Relaxed structures from a DFT study of these cases:
- Si on Ga's site with added H near the interface of amorphous Al2O3 on amorphous InGa3Zn2O8
- Si on Ga's site near the interface of amorphous Al2O3 on amorphous InGa3Zn2O8

They can include metastable forms and reference structures, such as a clean host or a free molecule. Learned potentials proposed many of the starting structures, and made any amorphous part.

A periodic cell (Al52Ga29HIn10O158SiZn20, charge +2), relaxed in HSE06:
271
Lattice="11 0 0 0 11 0 0 0 25.3497" pbc="T T T"
Ga 8.392 3.913 0.189
O 7.874 9.384 0.215
O 0.293 9.903 0.267
In 2.566 3.908 0.398
Zn 7.527 0.332 0.702
Zn 3.612 0.695 0.682
O 5.634 7.193 0.681
Ga 9.593 9.1 0.905
Ga 5.574 5.253 0.964
Ga 3.459 7.333 0.992
O 3.713 5.468 1.135
O 8.951 5.469 1.124
O 5.819 3.217 1.208
In 10.978 6.195 1.214
O 1.529 7.716 1.176
O 9.042 2.824 1.545
Zn 10.991 2.892 1.619
O 0.38 1.001 1.715
O 2.994 2.324 1.692
O 3.286 10.148 1.772
Zn 1.449 9.68 1.883
O 8.979 10.548 2.138
O 6.295 0.41 2.222
O 0.733 4.506 2.347
O 9.869 7.805 2.299
Ga 6.048 2.153 2.646
Zn 8.291 6.433 2.709
O 5.993 5.546 2.817
O 3.939 7.818 2.766
Ga 10.304 0.402 3.083
O 7.251 8.011 3.129
Zn 8.752 3.666 3.191
Ga 5.613 7.321 3.371
Ga 2.817 2.05 3.474
Ga 3.838 9.928 3.483
In 7.276 10.022 3.458
O 0.361 9.851 3.582
O 4.648 2.609 3.892
Zn 4.736 4.645 3.915
O 0.921 6.763 3.914
Ga 10.67 8.103 3.948
O 7.296 2.541 3.953
Ga 1.218 4.864 4.083
O 2.854 0.398 4.181
O 8.791 5.237 4.213
O 9.996 1.819 4.261
Zn 2.778 7.164 4.283
O 5.408 9.764 4.402
O 1.725 2.984 4.587
O 3.068 5.237 4.696
O 2.929 8.941 5.013
O 8.542 10.701 4.981
Zn 1.559 10.347 5.115
Ga 8.291 1.545 5.191
O 5.13 7.239 5.201
Ga 5.451 2.542 5.598
O 9.969 8.049 5.619
O 5.922 4.344 5.682
Zn 10.765 2.866 5.784
O 0.478 4.721 5.831
In 7.909 4.875 6.045
Ga 4.564 8.867 5.974
O 6.62 1.252 6.143
O 8.777 2.862 6.493
In 2.416 3.93 6.513
Zn 4.862 5.915 6.509
Zn 10.664 6.36 6.559
In 9.058 9.601 6.697
O 0.524 10.306 6.705
O 4.025 2.517 6.773
O 4.479 10.461 6.984
O 7.034 9.238 7.257
Ga 6.24 10.88 7.335
O 0.939 2.49 7.436
O 9.052 5.777 7.431
O 1.22 7.084 7.486
Zn 1.454 0.617 7.751
O 3.594 5.128 7.778
O 4.135 8.075 7.819
Ga 0.763 8.774 7.804
O 6.192 6.104 7.923
O 8.819 0.291 8.107
Ga 4.384 1.941 8.472
In 7.971 2.228 8.472
O 10.004 8.839 8.48
O 6.061 1.176 8.713
Zn 2.743 6.718 8.685
Ga 3.781 9.811 8.657
In 6.128 7.969 8.794
O 3.085 0.747 8.883
O 1.956 9.53 8.936
Ga 5.314 4.854 9.008
O 6.995 3.962 9.107
Ga 0.281 2.749 9.164
Zn 8.622 5.098 9.159
O 9.576 3.247 9.54
O 0.199 0.909 9.714
O 4.38 3.308 9.706
O 5.357 9.742 9.678
Ga 9.548 10.978 9.804
O 1.466 3.984 9.865
Ga 9.342 7.968 9.94
O 4.52 6.24 10.171
O 7.584 7.562 10.202
Zn 1.857 0.035 10.364
O 9.767 6.239 10.425
Zn 6.248 0.256 10.569
O 8.174 1.021 10.608
O 1.805 6.885 10.585
Ga 2.921 3.336 10.8
O 9.813 9.505 10.999
In 0.47 5.382 11.199
O 2.901 9.763 11.361
O 2.396 1.734 11.512
In 9.14 2.583 11.698
Si 4.309 6.072 11.757
Zn 7.931 6.338 11.792
Ga 2.122 8.216 11.785
O 5.307 0.971 12.126
O 10.955 3.521 12.128
O 3.477 4.654 12.075
O 8.218 4.446 12.207
O 5.837 5.88 12.35
Zn 3.645 0.128 12.51
H 6.007 4.948 12.664
O 3.65 7.287 12.689
Ga 1.052 1.544 12.821
Ga 9.931 9.169 12.833
O 10.287 1.031 12.86
O 8.494 7.901 12.987
O 0.653 8.337 13.025
O 0.518 5.692 13.307
O 1.97 0.07 13.519
Ga 6.227 1.759 13.464
O 5.992 3.624 13.61
O 8.049 2.099 13.694
Zn 4.084 3.991 13.817
Al 7.903 4.025 13.888
Al 0.179 4.076 13.904
O 1.446 2.822 14.028
O 6.731 10.28 13.971
Ga 7.252 8.576 14.151
Al 0.665 7.083 14.324
O 9.687 9.998 14.466
Ga 9.473 0.947 14.631
Al 3.845 7.471 14.586
O 9.567 3.98 14.652
O 7.543 5.586 14.774
O 4.256 5.699 14.95
O 5.786 7.615 14.951
O 3.429 9.234 14.999
O 2.187 6.836 15.126
Al 2.08 10.482 15.138
O 5.583 1.444 15.225
O 10.315 7.316 15.436
O 3.353 3.454 15.559
Al 5.926 5.782 15.572
Al 6.551 10.988 15.552
Al 1.556 2.534 15.819
O 0.909 4.345 15.821
Al 2.589 5.182 15.835
Al 8.742 6.489 15.812
O 10.631 1.92 15.89
O 8.132 8.266 15.93
O 8.198 0.39 16.047
O 2.389 0.975 16.03
Al 10.011 9.048 16.009
O 0.749 9.668 16.005
Al 4.846 2.744 16.247
Al 9.87 3.546 16.419
O 5.89 4.163 16.479
O 5.765 9.795 16.531
Al 4.109 9.33 16.653
Al 6.446 8.161 16.857
O 8.176 2.881 17.012
O 9.071 5.17 16.952
O 6.824 6.379 17.121
O 4.326 7.666 17.11
Al 7.399 4.432 17.392
Al 8.105 1.244 17.596
O 2.71 5.365 17.572
O 2.982 10.192 17.555
O 4.42 1.976 17.717
Al 1.25 9.643 17.737
O 1.686 2.604 17.753
Al 2.811 1.028 17.912
O 10.283 9.146 18.02
O 10.46 3.485 18.192
Al 3.041 7.012 18.166
O 1.547 7.974 18.183
O 6.644 0.598 18.332
Al 1.361 4.366 18.344
O 9.528 0.861 18.537
Al 0.085 1.832 18.538
O 6.975 8.514 18.5
O 1.046 0.23 18.551
O 0.268 5.737 18.552
Al 9.616 5.071 18.943
Al 10.915 7.43 18.931
Al 7.404 6.827 18.988
O 9.153 6.887 19.033
O 7.631 4.827 19.095
Al 5.257 1.536 19.245
Al 9.609 10.27 19.336
Al 6.496 10.028 19.468
O 4.819 9.353 19.626
O 3.514 0.9 19.665
O 3.59 6.805 19.796
O 6.101 2.907 20.134
O 2.029 4.27 20.062
O 6.081 6.442 20.104
O 0.646 1.911 20.235
O 8.124 10.125 20.212
Al 1.143 0.161 20.465
O 5.849 0.459 20.634
Al 6.251 4.697 20.552
O 0.335 7.491 20.645
Al 5.033 7.845 20.634
O 2.22 9.73 20.568
O 9.916 4.723 20.663
O 10.605 10.313 20.745
Al 3.892 10.44 20.69
Al 3.075 5.509 20.847
Al 1.45 3.051 21.241
O 4.493 4.591 21.393
Al 6.711 1.813 21.495
Al 0.179 5.835 21.539
Al 1.854 8.16 21.531
O 6.408 8.672 21.487
O 1.933 6.274 21.938
O 3.725 8.246 21.877
Al 7.763 9.622 21.883
O 8.383 2.366 21.959
O 7.307 4.888 22.032
Al 8.993 4.23 22.131
O 1.144 0.407 22.256
O 2.809 2.455 22.252
O 0.554 4.013 22.376
O 4.039 10.947 22.478
Al 10.764 10.189 22.576
Al 4.258 3.38 22.663
O 9.234 9.075 22.702
O 7.241 0.136 22.837
O 5.742 2.445 22.846
O 9.901 6.045 22.754
Al 2.605 0.829 23.041
O 0.94 8.833 23.027
Al 6.681 5.782 23.439
O 5.123 6.433 23.363
Al 8.583 1.405 23.462
Al 9.36 7.488 23.53
Al 4.314 7.938 23.484
Al 5.503 10.842 23.514
O 10.075 0.497 23.852
O 9.368 3.759 23.916
O 7.686 7.135 24.008
Al 0.132 3.974 24.051
O 5.508 9.165 24.096
O 4.143 3.487 24.417
O 2.993 8.038 24.643
O 2.191 0.547 24.69
Al 5.797 2.61 24.773
O 6.715 4.597 24.817
Al 1.154 8.399 24.775
O 5.215 0.871 24.919
O 7.611 1.937 24.857
O 0.623 2.6 25.041
O 0.997 5.156 25.01
O 10.365 7.713 24.974
Al 6.678 8.207 25.036
Al 0.479 0.756 25.203

A periodic cell (Al52Ga29HIn10O158SiZn20), relaxed in HSE06:
271
Lattice="11 0 0 0 11 0 0 0 25.3497" pbc="T T T"
Ga 8.399 3.85 0.152
O 7.828 9.346 0.243
O 0.315 9.871 0.256
In 2.58 3.877 0.396
Zn 7.33 0.28 0.607
Zn 3.635 0.632 0.694
O 5.646 7.142 0.729
Ga 9.588 9.084 0.882
Ga 5.576 5.222 1.049
Ga 3.479 7.301 1.048
O 8.948 5.424 1.062
O 5.81 3.196 1.23
O 3.714 5.431 1.151
In 10.968 6.164 1.174
O 1.532 7.675 1.189
O 9.098 2.758 1.473
Zn 0.037 2.854 1.571
O 0.414 0.963 1.7
O 3.025 2.278 1.691
O 3.335 10.045 1.758
Zn 1.477 9.637 1.868
O 9.004 10.494 2.118
O 6.29 0.4 2.263
O 0.726 4.486 2.307
O 9.865 7.769 2.265
Zn 8.273 6.359 2.638
Ga 6.037 2.153 2.688
O 5.977 5.519 2.917
O 3.954 7.736 2.86
Ga 10.32 0.354 3.052
Zn 8.851 3.518 3.151
O 7.293 7.905 3.205
In 7.316 9.941 3.38
Ga 2.846 2.018 3.479
Ga 3.878 9.79 3.484
Ga 5.632 7.302 3.583
O 0.396 9.815 3.559
O 4.655 2.606 3.95
O 0.931 6.763 3.923
Ga 10.666 8.078 3.908
O 7.315 2.551 3.957
Ga 1.177 4.855 4.042
O 2.961 0.338 4.133
Zn 4.746 4.653 4.075
O 8.872 5.148 4.089
O 9.944 1.775 4.203
O 5.476 9.521 4.342
Zn 2.774 7.123 4.438
O 1.675 2.924 4.535
O 3 5.184 4.663
O 8.542 10.636 4.924
O 3.026 8.9 5.108
Zn 1.65 10.317 5.066
Ga 8.225 1.455 5.181
O 5.175 7.075 5.426
O 9.911 8.005 5.559
Ga 5.405 2.464 5.683
Zn 10.817 2.745 5.683
O 0.353 4.683 5.747
O 5.942 4.278 5.84
In 7.98 4.731 5.862
O 6.575 1.141 6.111
Ga 4.732 8.82 6.072
O 8.759 2.776 6.46
In 2.312 3.974 6.495
Zn 10.575 6.325 6.535
In 8.899 9.462 6.62
O 0.525 10.408 6.568
O 3.945 2.573 6.79
Zn 4.929 5.753 6.89
O 4.561 10.469 6.977
O 6.887 9.062 7.107
O 0.942 2.458 7.331
O 8.867 5.785 7.335
O 1.087 7.179 7.398
Ga 0.725 8.897 7.648
Ga 6.327 10.856 7.562
Zn 1.553 0.623 7.675
O 3.277 5.252 7.707
O 8.452 0.146 8.016
O 4.215 8.097 7.975
In 7.993 2.272 8.425
O 10.006 9.006 8.435
Ga 4.339 2.097 8.506
O 5.916 5.929 8.569
Zn 2.63 6.838 8.592
Ga 3.841 9.885 8.645
O 6.052 1.441 8.669
In 6.249 7.963 8.849
O 1.978 9.616 8.755
O 3.14 0.793 8.894
Ga 0.277 2.704 9.073
Zn 8.737 5.291 9.195
O 9.613 3.323 9.292
O 5.638 9.971 9.439
O 0.121 0.844 9.462
Ga 9.495 10.9 9.654
O 1.459 3.88 9.781
O 7.277 3.882 9.763
O 4.344 3.344 9.862
Ga 5.641 4.712 9.902
O 7.908 7.419 9.979
Ga 9.667 7.983 9.962
O 10.19 6.258 10.255
Zn 1.758 10.992 10.27
O 8.21 1.076 10.441
O 2.034 7.016 10.53
H 4.621 7.873 10.538
Zn 6.284 0.464 10.576
Ga 2.802 3.216 10.896
O 9.94 9.566 10.952
In 0.872 5.392 11.19
O 2.977 9.813 11.22
In 8.766 2.939 11.372
O 5.068 5.589 11.439
O 2.172 1.579 11.452
Si 4.926 7.159 11.795
Ga 2.228 8.293 11.837
Zn 8.114 6.667 11.896
O 5.199 1.121 12.038
O 10.738 3.173 12.019
O 2.658 4.422 12.212
O 8.303 4.827 12.245
O 6.336 7.641 12.348
Zn 3.545 0.232 12.45
Ga 0.853 1.482 12.807
O 3.735 7.534 12.875
Ga 10.075 9.529 12.931
O 10.237 0.55 13.029
O 0.728 8.352 12.994
O 8.757 8.146 13.06
Zn 4.232 4.643 13.233
O 0.272 5.598 13.209
O 7.901 2.34 13.253
Ga 6.097 1.994 13.364
O 1.926 0.05 13.515
O 5.914 3.823 13.643
Al 10.877 3.941 13.634
Al 7.792 4.158 13.801
Ga 7.078 8.561 13.788
O 6.722 10.309 13.849
O 1.066 2.733 14.115
Al 0.623 7 14.188
O 9.46 3.913 14.676
O 7.553 5.669 14.798
Al 3.792 7.518 14.842
O 9.81 9.912 14.778
Ga 9.653 0.753 14.879
O 4.304 5.756 14.93
O 2.132 6.71 15.002
O 3.469 9.326 15.031
O 5.526 1.499 15.099
O 5.909 7.696 15.091
Al 2.078 10.468 15.141
Al 6.505 0.037 15.39
O 10.439 7.189 15.45
O 3.227 3.454 15.519
Al 5.942 5.837 15.62
Al 1.546 2.541 15.846
Al 2.569 5.112 15.789
Al 8.838 6.47 15.781
O 8.096 0.537 15.951
O 2.36 0.953 16.039
O 10.604 1.85 16.098
Al 4.77 2.818 16.12
O 0.845 4.279 16.144
O 8.365 8.177 16.14
O 0.883 9.557 16.107
Al 10.136 8.864 16.156
Al 9.895 3.569 16.447
O 5.876 4.183 16.465
O 5.843 9.853 16.508
Al 4.179 9.397 16.672
Al 6.703 8.249 16.759
O 4.067 7.669 16.894
O 9.051 5.184 16.983
O 8.172 2.912 17.077
O 6.737 6.404 17.208
Al 7.371 4.448 17.399
O 2.708 5.362 17.533
Al 8.089 1.264 17.568
O 4.45 1.998 17.632
O 3.084 10.229 17.653
O 1.684 2.538 17.805
Al 1.371 9.629 17.814
Al 2.84 1.064 17.896
Al 2.998 6.984 18.132
O 10.304 9.085 18.098
Al 1.275 4.363 18.174
O 10.436 3.474 18.254
O 1.551 7.969 18.303
O 6.653 0.621 18.352
O 9.495 0.801 18.521
Al 0.07 1.798 18.505
O 6.963 8.562 18.484
O 1.035 0.186 18.594
O 0.234 5.756 18.579
Al 9.589 5.071 18.959
Al 7.368 6.85 18.958
Al 10.882 7.436 18.986
O 7.598 4.825 19.115
O 9.114 6.882 19.11
Al 5.265 1.583 19.19
Al 9.592 10.232 19.35
Al 6.502 10.079 19.42
O 3.556 0.96 19.647
O 3.63 6.8 19.746
O 4.853 9.364 19.671
O 2.013 4.266 19.986
O 6.086 2.929 20.126
O 0.603 1.878 20.244
O 6.104 6.478 20.15
O 8.098 10.079 20.24
Al 1.103 0.147 20.482
Al 6.263 4.722 20.534
O 5.846 0.479 20.633
O 2.246 9.758 20.595
O 9.895 4.708 20.681
O 0.298 7.5 20.702
Al 5.033 7.853 20.665
Al 3.918 10.504 20.666
Al 3.065 5.489 20.762
O 10.577 10.287 20.774
Al 1.456 3.055 21.162
O 4.483 4.599 21.379
Al 6.684 1.84 21.469
Al 0.18 5.808 21.531
Al 1.857 8.145 21.529
O 6.355 8.641 21.642
O 1.941 6.247 21.884
O 3.704 8.188 21.896
Al 7.743 9.58 21.904
O 8.361 2.331 21.952
O 7.298 4.861 22.048
Al 8.98 4.197 22.124
O 2.801 2.433 22.21
O 1.123 0.377 22.287
O 0.59 3.998 22.346
O 4.044 10.942 22.481
Al 4.239 3.373 22.634
Al 10.755 10.148 22.59
O 9.224 9.035 22.723
O 5.727 2.439 22.84
O 9.922 6.001 22.785
O 7.243 0.083 22.882
Al 2.599 0.821 23.027
O 0.951 8.806 23.04
O 5.118 6.395 23.433
Al 8.569 1.368 23.454
Al 6.672 5.74 23.46
Al 9.355 7.444 23.53
Al 4.301 7.896 23.497
Al 5.504 10.785 23.505
O 10.06 0.46 23.867
O 9.389 3.699 23.886
Al 0.154 3.942 24.011
O 7.687 7.088 24.033
O 5.462 9.134 24.163
O 4.124 3.435 24.401
O 2.225 0.519 24.69
O 2.996 7.987 24.675
O 7.599 1.937 24.84
Al 5.795 2.616 24.759
O 6.703 4.542 24.827
Al 1.172 8.363 24.778
O 5.276 0.825 24.941
O 0.657 2.564 25.004
O 1.007 5.119 24.99
O 10.364 7.695 24.97
Al 6.652 8.149 25.044
Al 0.497 0.718 25.181

A periodic cell (Al52Ga29HIn10O158SiZn20), relaxed in HSE06:
271
Lattice="11 0 0 0 11 0 0 0 25.3497" pbc="T T T"
Ga 8.377 3.91 0.187
O 7.84 9.364 0.228
O 0.276 9.891 0.268
In 2.55 3.896 0.384
Zn 7.48 0.313 0.695
Zn 3.594 0.677 0.682
O 5.61 7.186 0.715
Ga 9.569 9.096 0.901
Ga 5.551 5.25 0.971
Ga 3.451 7.327 1.01
O 3.688 5.457 1.139
O 8.92 5.467 1.143
O 5.776 3.204 1.204
In 10.95 6.191 1.218
O 1.51 7.705 1.187
O 9.025 2.832 1.548
Zn 10.971 2.883 1.609
O 0.347 0.99 1.715
O 2.957 2.309 1.688
O 3.263 10.129 1.78
Zn 1.421 9.672 1.887
O 8.953 10.546 2.137
O 6.255 0.397 2.223
O 9.835 7.808 2.298
O 0.686 4.502 2.351
Ga 6.024 2.147 2.646
Zn 8.252 6.435 2.722
O 5.956 5.541 2.83
O 3.909 7.806 2.806
Ga 10.271 0.405 3.095
Zn 8.729 3.704 3.187
O 7.212 7.998 3.161
Ga 5.578 7.303 3.448
Ga 2.79 2.035 3.474
Ga 3.81 9.889 3.495
In 7.245 10.013 3.452
O 0.335 9.848 3.583
O 7.298 2.548 3.904
O 4.617 2.585 3.889
Zn 4.688 4.627 3.907
O 0.869 6.764 3.931
Ga 10.626 8.107 3.952
Ga 1.183 4.846 4.084
O 2.838 0.377 4.18
O 8.722 5.254 4.243
O 9.977 1.811 4.291
Zn 2.722 7.162 4.328
O 5.385 9.712 4.406
O 1.706 2.969 4.588
O 3.018 5.239 4.64
O 8.501 10.709 4.964
O 2.916 8.935 5.067
Zn 1.534 10.352 5.124
Ga 8.245 1.561 5.174
O 5.126 7.199 5.286
Ga 5.369 2.531 5.62
O 9.889 8.052 5.607
O 5.86 4.322 5.651
O 0.395 4.698 5.802
Zn 10.688 2.854 5.863
Ga 4.572 8.853 6.015
O 6.56 1.23 6.053
In 7.82 4.902 6.084
O 8.702 2.875 6.499
In 2.321 3.897 6.537
Zn 10.605 6.35 6.535
Zn 4.737 5.811 6.562
In 9.046 9.63 6.684
O 0.426 10.339 6.659
O 3.984 2.539 6.817
O 4.543 10.454 7.019
O 7.023 9.247 7.299
Ga 6.296 10.939 7.338
O 9.01 5.784 7.44
O 1.133 7.141 7.435
O 0.928 2.474 7.473
O 3.339 5.211 7.705
Zn 1.424 0.588 7.809
Ga 0.698 8.818 7.771
O 6.129 5.934 7.908
O 4.168 8.11 7.89
O 8.758 0.313 8.053
In 8.073 2.292 8.544
O 9.976 8.957 8.547
Ga 4.373 2.072 8.554
O 6.081 1.257 8.697
Zn 2.627 6.709 8.693
In 6.167 7.848 8.723
Ga 3.772 9.857 8.653
O 1.928 9.652 8.795
O 3.17 0.76 8.907
Zn 8.773 5.144 9.247
Ga 0.434 2.745 9.292
Ga 5.539 4.907 9.346
O 7.167 4.002 9.36
O 9.711 3.263 9.529
O 0.22 0.852 9.657
Ga 9.578 10.899 9.726
O 4.439 3.447 9.755
O 5.404 9.794 9.775
O 1.661 3.913 9.984
O 7.663 7.354 10.049
Ga 9.388 7.938 9.998
O 4.824 6.548 10.252
Zn 1.895 0.06 10.383
O 9.94 6.249 10.418
O 8.253 1.045 10.534
O 1.817 6.934 10.504
Zn 6.338 0.521 10.579
H 5.325 9.353 10.672
O 9.758 9.492 11.025
Ga 3.126 3.424 11.23
In 0.607 5.331 11.192
O 2.966 9.702 11.244
O 2.406 1.651 11.502
In 9.196 2.539 11.741
Si 4.979 7.055 11.821
Ga 2.16 8.178 11.801
Zn 7.86 6.238 11.903
O 5.719 8.495 11.954
O 5.311 1 12.105
O 0.002 3.473 12.104
O 8.285 4.384 12.206
Zn 3.651 0.107 12.471
O 5.899 5.945 12.501
O 10.318 0.968 12.829
Ga 1.085 1.461 12.822
O 3.604 7.303 12.761
O 8.415 7.904 12.945
Ga 9.884 9.111 12.866
Zn 4.565 4.452 13.033
O 0.649 8.272 12.974
O 0.621 5.603 13.282
Ga 6.237 1.683 13.528
Ga 6.774 8.618 13.514
O 1.99 10.957 13.489
O 8.093 2.004 13.669
O 6.086 3.519 13.767
Al 0.185 4.006 13.887
Al 7.876 3.982 13.875
O 6.747 10.371 13.926
O 1.367 2.707 14.067
Al 0.725 7.013 14.269
O 9.751 9.985 14.465
Ga 9.493 0.912 14.631
O 9.568 3.929 14.623
Al 3.834 7.43 14.749
O 7.587 5.557 14.78
O 4.29 5.638 14.878
O 5.837 7.647 14.923
O 3.438 9.233 15.017
O 2.187 6.756 15.145
Al 2.074 10.425 15.132
O 5.569 1.37 15.264
O 10.374 7.259 15.333
Al 5.946 5.749 15.512
O 3.276 3.393 15.626
Al 6.575 10.944 15.551
Al 8.804 6.482 15.748
Al 1.616 2.505 15.828
O 0.85 4.279 15.847
Al 2.653 5.068 15.765
O 10.6 1.855 15.947
O 2.368 0.899 16.042
Al 10.018 8.976 15.967
O 0.759 9.607 16.03
O 8.208 0.345 16.055
O 8.333 8.215 16.084
Al 4.815 2.757 16.163
Al 9.927 3.543 16.389
O 5.883 4.155 16.482
O 5.792 9.749 16.527
Al 6.666 8.189 16.714
Al 4.128 9.299 16.666
O 9.093 5.175 16.941
O 4.151 7.585 16.931
O 8.2 2.881 16.997
O 6.786 6.386 17.098
Al 7.407 4.43 17.337
O 2.667 5.307 17.531
Al 8.133 1.245 17.563
O 3.016 10.151 17.614
O 4.433 1.958 17.675
O 1.675 2.546 17.77
Al 1.259 9.611 17.756
Al 2.829 1.005 17.891
Al 2.98 6.948 18.098
O 10.312 9.118 18.094
O 10.472 3.475 18.199
O 1.526 7.944 18.213
O 6.664 0.602 18.318
Al 1.32 4.335 18.29
O 6.956 8.517 18.449
Al 0.084 1.798 18.509
O 1.044 0.192 18.573
O 9.511 0.838 18.568
O 0.257 5.731 18.6
Al 9.595 5.063 18.922
Al 7.372 6.822 18.909
Al 10.88 7.435 18.938
O 7.608 4.81 19.059
O 9.121 6.868 19.054
Al 5.259 1.552 19.201
Al 9.59 10.237 19.349
Al 6.503 10.048 19.365
O 3.532 0.909 19.655
O 3.59 6.787 19.733
O 4.857 9.348 19.661
O 2.019 4.239 20.031
O 6.085 2.916 20.125
O 6.085 6.447 20.083
O 0.621 1.884 20.236
O 8.085 10.048 20.215
Al 1.113 0.142 20.467
Al 6.26 4.706 20.506
O 5.855 0.467 20.617
Al 5.029 7.826 20.633
O 2.227 9.734 20.594
O 9.879 4.705 20.66
O 0.292 7.509 20.663
Al 3.902 10.461 20.668
Al 3.057 5.495 20.782
O 10.57 10.308 20.772
Al 1.434 3.039 21.212
O 4.48 4.604 21.38
Al 6.679 1.829 21.472
Al 0.146 5.83 21.499
Al 1.836 8.141 21.517
O 6.359 8.574 21.633
O 1.907 6.243 21.885
O 3.698 8.172 21.875
Al 7.715 9.565 21.883
O 8.353 2.341 21.975
O 7.288 4.876 22.026
Al 8.974 4.212 22.127
O 2.794 2.441 22.239
O 1.12 0.386 22.273
O 0.532 3.984 22.365
O 4.03 10.93 22.475
Al 4.237 3.384 22.639
Al 10.741 10.165 22.58
O 9.205 9.054 22.714
O 5.721 2.445 22.84
O 9.897 6.034 22.752
O 7.216 0.084 22.86
Al 2.591 0.817 23.031
O 0.923 8.811 23.034
Al 6.665 5.764 23.436
O 5.099 6.396 23.446
Al 8.534 1.346 23.456
Al 9.342 7.468 23.529
Al 4.297 7.909 23.482
Al 5.483 10.807 23.517
O 10.044 0.473 23.864
O 9.348 3.776 23.921
Al 0.114 3.97 24.036
O 7.674 7.104 24.035
O 5.455 9.149 24.146
O 4.118 3.476 24.402
O 2.176 0.542 24.688
O 2.973 8.014 24.652
Al 5.774 2.602 24.761
O 6.699 4.578 24.824
Al 1.14 8.38 24.777
O 5.196 0.859 24.914
O 7.589 1.917 24.856
O 0.598 2.591 25.034
O 0.974 5.144 25.014
O 10.345 7.7 24.981
Al 6.646 8.181 25.042
Al 0.457 0.746 25.194
